Relaxed structures from a DFT study of an O vacancy in a stack of amorphous Al2O3 between Mo(110) electrodes

They can include metastable forms and reference structures, such as a clean host or a free molecule. Learned potentials proposed many of the starting structures, and made any amorphous part.

A periodic cell (Al66Mo80O98), relaxed in r2SCAN:
244
Lattice="10.3305 0 0 -0.961 10.8722 0 0.2817 -0.5914 27.2371" pbc="T T T"
Mo 1.263 0.678 0.024
Mo 8.953 1.37 0.045
Mo 8.743 4.138 0.017
Mo 0.826 6.094 0.041
Mo 3.204 8.062 0.009
Mo 3.635 2.756 0.066
Mo 6.113 4.929 0.093
Mo 8.57 6.805 0.055
Mo 5.579 10.522 0.062
Mo 2.512 1.77 2.141
Mo 7.057 8.595 2.132
Mo 1.807 9.915 2.135
Mo 7.809 0.456 2.211
Mo 5.127 1.116 2.178
Mo -0.111 2.465 2.191
Mo 7.541 3.126 2.207
Mo 4.901 3.837 2.163
Mo 2.28 4.482 2.174
Mo -0.333 5.125 2.182
Mo 7.319 5.9 2.2
Mo 4.656 6.545 2.207
Mo 2.022 7.175 2.171
Mo -0.61 7.884 2.193
Mo 4.415 9.268 2.159
Mo -0.834 10.611 2.192
Mo 3.947 0.092 4.393
Mo 1.324 0.733 4.424
Mo 8.993 1.432 4.428
Mo 6.346 2.134 4.412
Mo 3.702 2.796 4.418
Mo 1.08 3.443 4.385
Mo 8.756 4.158 4.417
Mo 6.107 4.835 4.42
Mo 3.47 5.506 4.405
Mo 0.83 6.185 4.401
Mo 8.505 6.884 4.376
Mo 5.859 7.573 4.412
Mo 3.223 8.248 4.41
Mo 0.601 8.905 4.415
Mo 8.266 9.599 4.43
Mo 5.629 10.28 4.404
Mo 5.177 1.087 6.636
Mo -0.11 2.468 6.641
Mo 2.284 4.527 6.638
Mo -0.342 5.15 6.568
Mo 7.295 5.85 6.612
Mo 4.681 6.587 6.616
Mo -0.592 7.896 6.631
Mo 7.056 8.614 6.633
Mo 4.412 9.268 6.643
Mo -0.845 10.624 6.634
Mo 7.808 0.441 6.669
Mo 2.521 1.793 6.671
Mo 7.59 3.161 6.652
Mo 4.93 3.817 6.689
Mo 2.025 7.211 6.651
Mo 1.791 9.918 6.669
Mo 8.552 6.825 8.637
Mo 3.396 5.438 8.742
Mo 5.815 7.544 8.743
Mo 3.926 0.071 8.822
Mo 9.18 1.436 8.802
Mo 3.754 2.748 8.816
Mo 0.547 8.956 8.79
Mo 1.389 0.695 8.904
Mo 6.302 2.078 8.931
Mo 0.993 3.594 8.87
Mo 8.813 4.205 8.85
Mo 6.006 4.915 8.879
Mo 0.718 6.253 8.93
Mo 3.226 8.117 8.855
Mo 5.672 10.363 8.924
Mo 8.275 9.585 8.964
O 7.209 3.689 9.984
O 2.724 4.027 10.227
O 9.824 3.036 10.284
O 1.334 7.662 10.42
O 4.369 7.749 10.773
O 4 -0.23 11.032
O 1.198 1 11.016
Al 8.302 7.735 11.038
Al 7.837 0.541 11.059
Al 9.486 10.429 11.143
Al 4.997 1.396 11.15
O 5.539 4.97 11.204
Al 4.46 9.508 11.185
Al 6.946 3.985 11.742
Al 5.334 6.598 11.667
O 3.473 1.975 11.897
O 7.995 2.204 11.916
Al 2.618 3.466 11.894
Al 2.555 0.355 11.986
O 8.551 4.726 12.143
O 6.948 7.251 12.067
Al 0.811 8.018 12.092
Al 9.591 3.214 12.177
O 0.507 9.729 12.169
O 9.089 -0.103 12.306
O 9.523 7.323 12.387
O 0.98 3.662 12.547
O 5.887 1.058 12.753
O 4.066 9.44 12.968
O 6.301 3.533 13.383
O 3.279 4.166 13.404
Al 8.98 5.895 13.372
O 4.897 6.914 13.385
O 1.858 7.616 13.529
Al 7.401 2.101 13.633
Al 4.812 0.193 13.846
O 3.006 0.253 13.753
Al 6.611 7.401 13.827
Al 3.603 8.025 13.855
O 9.041 2.918 14.011
Al 7.929 10.376 14.003
Al 1.598 4.335 14.194
Al 4.787 3.741 14.287
O 0.141 5.587 14.265
O 7.024 8.96 14.274
O 7.631 6.128 14.529
O 7.757 0.72 14.723
O 10.452 -0.259 14.907
Al 1.168 6.815 15.04
Al 1.91 -0.077 15.097
O 4.618 2.235 15.18
O 1.033 3.141 15.301
O 5.184 5.101 15.381
O 2.401 5.605 15.358
O 4.385 10.488 15.386
O 3.806 7.899 15.609
Al 9.567 3.297 15.701
O 1.694 9.396 15.895
Al 3.931 6.16 16.036
Al 6.834 5.371 16.149
Al 6.935 -0.059 16.157
O 2.105 1.187 16.3
O 7.895 3.861 16.275
Al 9.875 0.005 16.599
Al 3.775 1.662 16.597
O 0.456 7.119 16.643
Al 3.522 9.5 16.661
O 7.47 9.923 16.709
O 9.731 1.773 16.875
O 6.699 6.929 17.001
Al 1.404 2.754 17.103
O 0.211 4.194 17.237
O 6.82 1.277 17.342
Al 0.835 8.707 17.386
O 4.272 0.335 17.622
Al 6.716 8.544 17.619
O 5.21 9.573 17.565
O -0.249 10.093 17.576
O 3.187 2.956 17.708
Al 6.977 3.006 17.677
O 3.991 6.238 17.74
O 6.037 4.466 17.769
Al 0.386 5.774 17.901
O 2.592 8.74 18.117
Al 5.768 0.399 18.695
Al 9.526 1.961 18.659
Al 5.256 5.609 18.88
O 0.869 2.365 19.018
O 8.275 3.193 18.955
O 1.709 6.246 18.998
Al 3.204 7.246 18.988
O 0.236 8.412 19.126
O 9.382 0.301 19.191
O 9.516 5.956 19.163
O 5.603 2.214 19.309
Al 4.001 2.983 19.289
O 7.307 8.545 19.3
Al -0.537 9.983 19.422
Al 2.278 9.779 19.643
Al 8.328 4.836 19.688
O 4.845 7.226 19.777
O 3.985 4.644 19.875
O 1.892 -0.021 20.009
O 3.85 10.344 19.979
O 6.703 5.541 20.092
O 7.027 0.385 20.161
Al 0.742 7.098 20.286
Al 7.409 10.085 20.351
Al 1.543 1.66 20.494
Al 6.412 7.562 20.622
O 2.236 8.29 20.6
O 3.232 2.147 20.686
Al 6.652 1.98 20.996
O 9.037 9.831 21.125
O 8.956 4.578 21.36
Al 3.226 5.108 21.429
O 6.285 9.15 21.454
Al 4.788 10.129 21.458
O -0.42 7.441 21.62
O 5.663 3.39 21.659
O 1.916 6.216 21.651
O 0.395 2.03 21.859
Al 9.013 2.866 22.033
Al 6.161 5.062 22.04
O 7.231 6.656 22.147
O 5.436 0.937 22.175
Al 4.195 2.486 22.235
O 4.593 5.92 22.208
Al 8.963 6.128 22.202
Al 2.575 7.799 22.345
O 2.909 3.782 22.539
O 3.887 8.985 22.485
Al -0.515 9.065 22.576
O 1.263 -0.254 23.4
O 1.144 8.347 23.469
Al 0.555 1.354 23.567
O 8.329 8.848 23.62
O 9.157 3.443 23.741
O 6.119 4.803 23.865
O 8.92 6.128 23.939
O 9.171 0.935 23.965
O 4.333 2.252 24.012
Al 4.695 6.044 24.038
O 5.678 10.268 23.977
Al 5.418 0.769 24.073
O 3.236 7.199 24.084
Al 7.525 7.28 24.124
Al 2.325 3.925 24.232
Al 4.486 8.861 24.218
Al 7.417 10.248 24.212
O 5.754 7.479 24.256
O 1.117 5.282 24.419
O 4.135 -0.502 24.563
O 1.407 2.477 24.631
O 6.651 1.989 24.741
Al 1.421 9.887 24.671
Al 1.566 7.028 24.843
Al 5.42 3.457 24.896
O 3.821 4.683 24.909
Al 9.709 4.795 24.875
Al 8.408 2.329 24.97
O 7.768 7.377 25.946
O 7.536 10.108 25.961
O 4.536 8.839 26.063
Mo 1.3 2.741 27.04
Mo 4.264 -0.536 27.117
Mo 3.759 4.929 27.096
Mo 0.861 8.345 27.136
Mo 6.573 1.637 27.181
Mo 6.122 6.957 27.185
Mo 8.612 8.898 27.21

A periodic cell (Al66Mo80O98), relaxed in r2SCAN:
244
Lattice="10.3305 0 0 -0.961 10.8722 0 0.2817 -0.5914 27.2371" pbc="T T T"
Mo 1.24 0.716 0.019
Mo 8.723 4.181 0.012
Mo 0.798 6.133 0.045
Mo 8.528 6.845 0.043
Mo 3.164 8.168 0.002
Mo 8.92 1.405 0.059
Mo 3.618 2.793 0.069
Mo 6.088 4.955 0.096
Mo 5.466 10.562 0.052
Mo 7.013 8.631 2.122
Mo 1.754 9.954 2.144
Mo 7.766 0.487 2.197
Mo 5.089 1.167 2.187
Mo 2.473 1.806 2.156
Mo -0.146 2.497 2.19
Mo 7.509 3.161 2.206
Mo 4.871 3.878 2.17
Mo 2.248 4.522 2.175
Mo -0.367 5.162 2.181
Mo 7.286 5.928 2.197
Mo 4.617 6.589 2.198
Mo 1.984 7.216 2.174
Mo -0.648 7.912 2.191
Mo 4.364 9.321 2.152
Mo -0.873 10.636 2.196
Mo 3.914 0.126 4.398
Mo 1.289 0.766 4.426
Mo 8.961 1.463 4.43
Mo 6.318 2.164 4.409
Mo 3.669 2.831 4.42
Mo 1.044 3.479 4.387
Mo 8.725 4.188 4.417
Mo 6.075 4.872 4.42
Mo 3.438 5.539 4.408
Mo 0.799 6.219 4.398
Mo 8.472 6.917 4.373
Mo 5.823 7.607 4.409
Mo 3.19 8.282 4.411
Mo 0.569 8.936 4.416
Mo 8.234 9.631 4.427
Mo 5.597 10.312 4.4
Mo 5.147 1.114 6.634
Mo -0.14 2.496 6.643
Mo 2.254 4.557 6.637
Mo -0.373 5.18 6.568
Mo 7.264 5.878 6.613
Mo 4.652 6.616 6.618
Mo -0.624 7.923 6.628
Mo 7.024 8.641 6.631
Mo 4.382 9.297 6.645
Mo -0.877 10.651 6.635
Mo 7.777 0.47 6.668
Mo 2.49 1.822 6.672
Mo 7.561 3.191 6.654
Mo 4.901 3.846 6.687
Mo 1.995 7.24 6.652
Mo 1.759 9.946 6.671
Mo 8.524 6.855 8.635
Mo 3.37 5.463 8.742
Mo 5.785 7.571 8.744
Mo 3.899 0.098 8.82
Mo 9.157 1.46 8.802
Mo 3.731 2.768 8.817
Mo 8.791 4.232 8.85
Mo 0.518 8.984 8.788
Mo 1.361 0.72 8.909
Mo 6.277 2.104 8.927
Mo 0.972 3.625 8.868
Mo 5.984 4.936 8.879
Mo 0.69 6.278 8.93
Mo 3.197 8.138 8.861
Mo 5.648 10.389 8.922
Mo 8.248 9.611 8.966
O 7.19 3.706 9.983
O 2.71 4.041 10.228
O 9.809 3.056 10.277
O 1.325 7.684 10.415
O 4.365 7.769 10.775
O 3.985 -0.226 11.022
O 1.184 1.014 11.025
Al 8.3 7.737 11.042
Al 7.823 0.54 11.06
Al 4.988 1.399 11.144
Al 9.476 10.438 11.143
O 5.528 4.982 11.214
Al 4.452 9.526 11.201
Al 6.937 3.994 11.743
Al 5.326 6.612 11.668
O 3.469 1.977 11.9
O 7.995 2.205 11.906
Al 2.61 3.466 11.889
Al 2.546 0.357 11.988
O 8.545 4.728 12.146
O 6.944 7.258 12.07
Al 0.809 8.025 12.094
Al 9.587 3.216 12.171
O 0.495 9.734 12.167
O 9.076 -0.109 12.306
O 9.522 7.324 12.389
O 0.974 3.667 12.543
O 5.889 1.059 12.741
O 4.056 9.465 12.976
O 6.303 3.524 13.382
O 3.275 4.156 13.401
Al 8.98 5.894 13.374
O 4.89 6.925 13.386
O 1.857 7.622 13.529
Al 7.41 2.094 13.625
O 2.995 0.251 13.752
Al 6.607 7.397 13.832
Al 4.803 0.244 13.871
Al 3.603 8.046 13.858
O 9.049 2.906 14.004
Al 7.929 10.365 14.004
Al 1.595 4.33 14.192
Al 4.782 3.717 14.273
O 0.142 5.586 14.265
O 7.018 8.955 14.285
O 7.626 6.119 14.526
O 7.757 0.711 14.718
O 10.453 -0.28 14.908
Al 1.174 6.812 15.039
Al 1.909 -0.098 15.095
O 4.61 2.174 15.13
O 1.042 3.127 15.295
O 5.181 5.073 15.368
O 2.402 5.596 15.351
O 4.388 10.472 15.386
O 3.811 7.886 15.61
Al 9.577 3.274 15.698
O 1.7 9.377 15.894
Al 3.936 6.143 16.023
Al 6.944 -0.086 16.148
Al 6.834 5.344 16.142
O 2.11 1.166 16.298
O 7.91 3.84 16.27
Al 9.885 -0.02 16.604
Al 3.785 1.63 16.585
O 0.467 7.101 16.648
Al 3.534 9.479 16.661
O 7.48 9.901 16.71
O 9.745 1.749 16.872
O 6.702 6.901 17
Al 1.421 2.736 17.097
O 0.231 4.171 17.241
O 6.827 1.252 17.328
Al 0.852 8.685 17.389
O 4.281 0.311 17.623
Al 6.727 8.517 17.617
O 5.222 9.549 17.562
O -0.239 10.064 17.58
O 3.211 2.931 17.69
Al 6.992 2.978 17.674
O 6.035 4.428 17.738
O 4.004 6.21 17.728
Al 0.401 5.754 17.903
O 2.611 8.714 18.115
Al 5.785 0.376 18.69
Al 9.55 1.938 18.656
O 8.294 3.161 18.947
Al 5.273 5.57 18.863
O 0.892 2.34 19.018
O 1.728 6.223 18.999
Al 3.23 7.218 18.98
O 0.271 8.395 19.137
O 9.405 0.279 19.195
O 9.523 5.94 19.155
O 5.622 2.188 19.297
Al 4.019 2.949 19.278
O 7.332 8.524 19.295
Al -0.517 9.958 19.427
Al 2.298 9.749 19.643
Al 8.355 4.801 19.682
O 4.88 7.193 19.758
O 3.99 4.611 19.853
O 1.914 -0.048 20.014
O 3.87 10.32 19.978
O 6.711 5.453 20.07
O 7.048 0.365 20.154
Al 0.783 7.081 20.294
Al 7.429 10.063 20.352
Al 1.565 1.633 20.495
Al 6.438 7.542 20.613
O 2.28 8.259 20.602
O 3.254 2.117 20.682
Al 6.676 1.952 20.994
O 9.059 9.812 21.132
O 9.01 4.55 21.346
Al 3.239 5.066 21.412
O 6.298 9.126 21.445
Al 4.803 10.102 21.46
O 5.674 3.346 21.645
O -0.375 7.431 21.629
O 1.941 6.188 21.652
O 0.425 2.004 21.867
Al 9.046 2.849 22.033
Al 6.188 5.022 21.994
O 7.281 6.62 22.071
O 5.463 0.898 22.189
Al 4.217 2.445 22.237
O 4.615 5.874 22.165
Al 8.999 6.107 22.181
Al 2.611 7.77 22.353
O 2.931 3.75 22.542
O 3.895 8.987 22.508
Al -0.474 9.053 22.582
O 1.327 -0.267 23.415
O 1.186 8.326 23.485
Al 0.598 1.337 23.579
O 8.372 8.854 23.631
O 9.174 3.443 23.736
O 6.134 4.746 23.83
O 8.933 6.124 23.922
O 9.214 0.93 23.989
O 4.349 2.191 24.014
Al 4.735 5.997 23.986
O 5.722 10.232 23.977
Al 5.461 0.723 24.097
O 3.281 7.16 24.075
Al 7.562 7.285 24.107
O 5.808 7.423 24.062
Al 2.339 3.923 24.231
Al 4.573 8.786 24.215
Al 7.456 10.246 24.235
O 1.134 5.281 24.417
O 1.42 2.48 24.643
O 6.677 1.966 24.747
Al 1.463 9.846 24.701
O 3.272 10.265 24.691
Al 5.424 3.428 24.886
O 3.847 4.663 24.903
Al 9.722 4.8 24.871
Al 1.617 7.012 24.858
Al 8.431 2.335 24.967
O 7.729 7.419 25.931
O 4.876 8.502 26.044
O 7.503 10.146 25.989
Mo 4.149 -0.384 27.089
Mo 1.265 2.792 27.052
Mo 3.734 4.98 27.111
Mo 0.845 8.374 27.138
Mo 6.548 1.692 27.165
Mo 6.071 7.045 27.193
Mo 8.581 8.93 27.213

A periodic cell (Al66Mo80O99), relaxed in r2SCAN:
245
Lattice="10.3305 0 0 -0.961 10.8722 0 0.2817 -0.5914 27.2371" pbc="T T T"
Mo 1.281 0.694 0.03
Mo 8.746 4.162 0.031
Mo 0.83 6.099 0.049
Mo 3.17 8.075 -0.001
Mo 8.972 1.401 0.054
Mo 3.656 2.766 0.065
Mo 6.122 4.946 0.091
Mo 8.562 6.835 0.059
Mo 5.594 10.571 0.068
Mo 2.523 1.781 2.14
Mo 7.056 8.617 2.135
Mo 1.811 9.927 2.136
Mo 7.814 0.477 2.215
Mo 5.134 1.138 2.183
Mo -0.106 2.48 2.197
Mo 7.546 3.149 2.207
Mo 4.905 3.858 2.162
Mo 2.287 4.495 2.177
Mo -0.331 5.143 2.187
Mo 7.318 5.921 2.2
Mo 4.656 6.571 2.201
Mo 2.024 7.19 2.176
Mo -0.608 7.897 2.196
Mo 4.413 9.296 2.165
Mo -0.827 10.626 2.195
Mo 3.948 0.108 4.396
Mo 1.327 0.747 4.424
Mo 8.995 1.448 4.431
Mo 6.347 2.15 4.413
Mo 3.704 2.811 4.418
Mo 1.082 3.456 4.386
Mo 8.756 4.173 4.419
Mo 6.107 4.853 4.419
Mo 3.473 5.52 4.407
Mo 0.831 6.196 4.404
Mo 8.505 6.9 4.377
Mo 5.859 7.59 4.413
Mo 3.224 8.263 4.411
Mo 0.602 8.918 4.416
Mo 8.268 9.614 4.432
Mo 5.63 10.297 4.405
Mo 5.175 1.1 6.636
Mo -0.111 2.48 6.643
Mo 2.283 4.538 6.638
Mo -0.342 5.162 6.568
Mo 7.294 5.862 6.612
Mo 4.681 6.598 6.616
Mo -0.593 7.907 6.631
Mo 7.055 8.626 6.632
Mo 4.411 9.281 6.643
Mo -0.846 10.636 6.635
Mo 7.806 0.454 6.67
Mo 2.519 1.805 6.672
Mo 7.588 3.175 6.654
Mo 4.928 3.829 6.69
Mo 2.024 7.223 6.65
Mo 1.789 9.931 6.668
Mo 8.549 6.835 8.636
Mo 3.391 5.446 8.743
Mo 5.813 7.551 8.743
Mo 3.921 0.081 8.82
Mo 9.174 1.444 8.803
Mo 3.75 2.758 8.818
Mo 3.221 8.129 8.847
Mo 0.544 8.965 8.789
Mo 1.384 0.704 8.905
Mo 6.295 2.086 8.932
Mo 0.989 3.604 8.872
Mo 8.81 4.215 8.851
Mo 6.003 4.922 8.88
Mo 0.716 6.261 8.93
Mo 5.669 10.372 8.922
Mo 8.271 9.594 8.961
O 7.208 3.695 9.982
O 2.718 4.035 10.231
O 9.817 3.042 10.285
O 1.327 7.667 10.42
O 4.373 7.746 10.75
O 3.991 -0.22 11.029
O 1.188 1.004 11.018
Al 8.296 7.737 11.037
Al 7.829 0.539 11.058
Al 9.478 10.431 11.142
Al 4.987 1.403 11.152
O 5.531 4.964 11.196
Al 4.446 9.508 11.165
Al 6.936 3.979 11.741
Al 5.331 6.595 11.65
O 3.463 1.98 11.903
O 7.982 2.204 11.913
Al 2.605 3.471 11.897
Al 2.546 0.359 11.985
O 8.538 4.725 12.149
O 6.942 7.247 12.061
Al 0.801 8.017 12.091
Al 9.579 3.214 12.179
O 0.498 9.73 12.17
O 9.079 -0.107 12.305
O 9.513 7.324 12.388
O 0.967 3.664 12.55
O 5.878 1.045 12.75
O 4.046 9.418 12.944
O 6.285 3.524 13.378
O 3.262 4.174 13.406
Al 8.966 5.897 13.376
O 4.886 6.903 13.364
O 1.844 7.603 13.524
Al 7.388 2.094 13.63
O 3 0.243 13.751
Al 4.805 0.158 13.826
Al 6.593 7.396 13.818
Al 3.59 8.005 13.838
O 9.03 2.908 14.007
Al 7.914 10.366 14.002
Al 1.581 4.336 14.2
Al 4.772 3.743 14.285
O 0.124 5.59 14.272
O 6.998 8.957 14.268
O 7.616 6.133 14.532
O 7.75 0.714 14.718
O 10.432 -0.276 14.912
Al 1.153 6.819 15.048
Al 1.889 -0.097 15.083
O 4.59 2.248 15.184
O 1.013 3.138 15.302
O 5.174 5.114 15.365
O 2.378 5.599 15.372
O 4.385 10.453 15.358
O 3.792 7.881 15.592
Al 9.549 3.289 15.698
O 1.662 9.366 15.876
Al 3.914 6.148 16.039
Al 6.922 -0.076 16.141
Al 6.819 5.365 16.149
O 2.064 1.163 16.292
O 7.883 3.853 16.257
Al 9.861 -0.009 16.609
Al 3.735 1.656 16.579
Al 3.506 9.475 16.637
O 0.435 7.105 16.658
O 7.452 9.91 16.709
O 9.739 1.763 16.899
O 6.707 6.904 17.045
Al 1.357 2.725 17.102
O 0.189 4.177 17.249
O 6.79 1.262 17.314
Al 0.833 8.692 17.383
O 4.241 0.302 17.553
Al 6.966 2.987 17.648
Al 6.709 8.535 17.638
O 5.188 9.547 17.555
O -0.286 10.046 17.593
O 3.133 2.93 17.708
O 6.002 4.43 17.734
O 4.005 6.227 17.74
Al 0.391 5.756 17.904
O 2.59 8.697 18.09
Al 5.701 0.335 18.643
Al 9.496 1.949 18.694
O 8.255 3.191 18.928
Al 5.285 5.589 18.867
O 1.72 6.216 18.992
Al 3.226 7.224 18.996
O 0.829 2.362 19.079
O 9.35 0.287 19.194
O 9.529 5.969 19.178
O 0.328 8.45 19.181
O 5.544 2.177 19.268
Al 3.969 2.984 19.272
O 7.329 8.56 19.316
Al -0.573 9.972 19.441
Al 2.179 9.68 19.642
Al 8.363 4.806 19.693
O 4.902 7.207 19.76
O 3.979 4.642 19.863
O 3.735 10.318 19.947
O 1.863 -0.037 20.036
O 6.909 0.289 20.059
O 6.715 5.42 20.091
Al 0.77 7.051 20.297
Al 7.378 10.131 20.372
Al 1.566 1.642 20.515
Al 6.432 7.598 20.635
O 2.316 8.191 20.593
O 3.235 2.156 20.688
Al 6.502 1.889 20.892
O 9.019 9.844 21.147
O 9.065 4.605 21.358
Al 3.223 5.071 21.428
Al 4.727 10.092 21.391
O 8.108 2.038 21.483
O 6.266 9.17 21.468
O 5.656 3.34 21.633
O -0.387 7.467 21.619
O 1.898 6.16 21.672
O 0.559 2.068 21.961
Al 6.165 5.024 21.971
Al 9.327 3 22.115
O 7.253 6.653 22.076
O 5.397 0.886 22.15
Al 4.194 2.465 22.248
O 4.599 5.897 22.175
Al 8.976 6.163 22.187
Al 2.609 7.746 22.36
O 3.887 8.974 22.498
O 2.932 3.769 22.574
Al -0.49 9.076 22.578
O 1.335 -0.276 23.416
O 1.185 8.319 23.48
Al 0.65 1.326 23.648
O 8.361 8.87 23.631
O 9.247 3.495 23.803
O 6.146 4.771 23.808
O 8.931 6.156 23.926
O 9.262 0.953 24.031
O 4.371 2.217 24.019
Al 4.741 6.017 24
O 5.724 10.26 23.993
Al 5.466 0.746 24.061
O 3.278 7.163 24.083
Al 7.558 7.312 24.14
O 5.794 7.457 24.17
Al 4.548 8.838 24.216
Al 7.462 10.281 24.222
Al 2.36 3.936 24.269
O 1.148 5.29 24.441
O 3.246 10.322 24.627
O 6.705 1.985 24.712
O 1.471 2.477 24.705
Al 1.476 9.839 24.692
Al 5.468 3.441 24.874
O 3.876 4.672 24.917
Al 9.734 4.866 24.916
Al 1.616 7.025 24.86
Al 8.452 2.347 24.972
O 7.758 7.412 25.953
O 7.557 10.138 25.975
O 4.692 8.708 26.079
Mo 1.316 2.765 27.048
Mo 4.293 -0.521 27.106
Mo 3.768 4.95 27.104
Mo 0.873 8.365 27.136
Mo 6.585 1.677 27.176
Mo 6.084 7.041 27.202
Mo 8.622 8.92 27.219
